Relaxed surfaces of KNb2O5 (Pnma)

Miller indices refer to the conventional cell with roughly a = 6.5 Å, b = 3.9 Å, c = 18.6 Å. A slab's termination, or an adsorbate's site, needn't be the most stable one. Unless it was free, the lattice is the bulk crystal's, which may come from another functional.

A (001) slab (8 K, 16 Nb and 40 O atoms), relaxed in r2SCAN:
64
Lattice="6.591 0 0 -0.0069 7.8223 0 0 0 32.5291" pbc="T T F"
O 5.692 2.938 7.862
O 5.689 6.85 7.862
K 1.123 0.981 8.229
K 1.119 4.892 8.229
O 3.001 2.934 9.41
O 2.997 6.845 9.41
Nb 5.057 2.934 9.505
Nb 5.054 6.845 9.505
O 4.933 0.979 10.124
O 4.929 4.89 10.124
O 0.359 2.933 10.32
O 0.355 6.844 10.32
Nb 2.04 2.934 11.054
Nb 2.037 6.845 11.054
O 2.291 0.978 11.45
O 2.287 4.89 11.45
O 4.295 2.933 11.802
O 4.291 6.844 11.802
Nb 4.591 0.978 12.209
Nb 4.588 4.889 12.209
O 6.234 0.978 13.01
O 6.231 4.889 13.01
O 1.661 2.932 13.138
O 1.657 6.844 13.139
Nb 1.554 0.978 13.762
O 3.576 0.977 13.81
Nb 1.551 4.889 13.762
O 3.573 4.889 13.809
K 5.202 2.931 15.229
K 5.199 6.843 15.229
O 1.113 0.973 15.483
O 1.109 4.883 15.483
O 4.408 0.973 17.046
O 4.405 4.883 17.046
K 1.906 2.931 17.3
K 1.903 6.843 17.3
O 0.281 0.977 18.72
O 0.277 4.889 18.72
Nb 4.849 0.978 18.767
Nb 4.846 4.889 18.767
O 4.957 2.932 19.391
O 4.953 6.844 19.39
O 2.938 0.978 19.52
O 2.935 4.889 19.519
Nb 1.295 0.978 20.32
Nb 1.292 4.889 20.32
O 0.999 2.933 20.727
O 0.996 6.844 20.727
O 5.586 0.978 21.08
O 5.583 4.89 21.079
Nb 5.336 2.934 21.475
Nb 5.332 6.845 21.475
O 3.655 2.933 22.21
O 3.651 6.844 22.209
O 1.637 0.979 22.405
O 1.634 4.89 22.405
Nb 1.762 2.934 23.024
Nb 1.758 6.845 23.024
O 6.296 2.934 23.119
O 6.292 6.845 23.119
K 4.418 0.981 24.3
K 4.414 4.892 24.3
O 2.397 2.938 24.667
O 2.393 6.85 24.667
